Relaxed structures: Pnma NiSi(001) on R-3c Al2O3(01-12)

3 cells of NiSi(001) on 2 of Al2O3(01-12), with [100] along [01-1-1]; the film is strained by +0.1% and −4.9% in the plane and +3.3% along its normal. The learned potential PET-MAD placed the film on the substrate, for up to three pairs of terminations. DFT then relaxed up to 6 Å on each side of the interface, with the rest of the substrate held and the rest of the film rigid, and the same atoms of each slab alone.

The strained slab of Pnma NiSi(001) alone (30 Ni and 30 Si atoms), relaxed in r2SCAN+rVV10:
60
Lattice="0 5.1145 0 -9.4981 0 0 0 0 26.88" pbc="T T F"
Si -0.92 0.609 6.492
Si -7.37 0.393 7.077
Si -3.946 0.524 7.156
Ni -9.089 4.131 7.544
Ni -5.615 4.125 7.542
Ni -2.276 4.126 7.564
Ni -9.038 1.477 8.157
Ni -5.709 1.503 8.158
Ni -2.221 1.466 8.19
Si -3.976 2.995 8.633
Si -7.336 3.067 8.634
Si -0.908 3.106 8.976
Si -5.668 4.945 9.633
Si -2.5 4.94 9.708
Si -8.816 4.951 9.684
Ni -7.262 1.445 10.333
Ni -4.074 1.431 10.338
Ni -0.894 1.405 10.438
Ni -7.21 3.986 11.009
Ni -4.122 3.98 11.013
Ni -0.902 3.969 11.086
Si -8.793 2.386 11.719
Si -5.667 2.369 11.688
Si -2.52 2.389 11.704
Si -7.244 0.528 12.562
Si -4.077 0.528 12.562
Si -0.912 0.528 12.562
Ni -8.827 4.047 13.236
Ni -5.661 4.047 13.236
Ni -2.495 4.047 13.236
Ni -8.827 1.489 13.916
Ni -5.661 1.489 13.916
Ni -2.495 1.489 13.916
Si -7.244 3.085 14.588
Si -4.078 3.085 14.588
Si -0.912 3.085 14.588
Si -8.826 4.94 15.424
Si -5.66 4.94 15.424
Si -2.494 4.94 15.424
Ni -7.244 1.418 16.113
Ni -4.078 1.418 16.113
Ni -0.912 1.418 16.113
Ni -7.244 3.988 16.757
Ni -4.078 3.988 16.757
Ni -0.912 3.988 16.757
Si -8.827 2.391 17.442
Si -5.661 2.391 17.442
Si -2.495 2.391 17.442
Si -7.243 0.521 18.339
Si -4.077 0.521 18.339
Si -0.911 0.521 18.339
Ni -8.825 4.059 18.925
Ni -5.659 4.059 18.925
Ni -2.493 4.059 18.925
Ni -8.827 1.545 19.595
Ni -5.661 1.545 19.595
Ni -2.495 1.545 19.595
Si -7.242 3.068 20.202
Si -4.076 3.068 20.202
Si -0.91 3.068 20.202
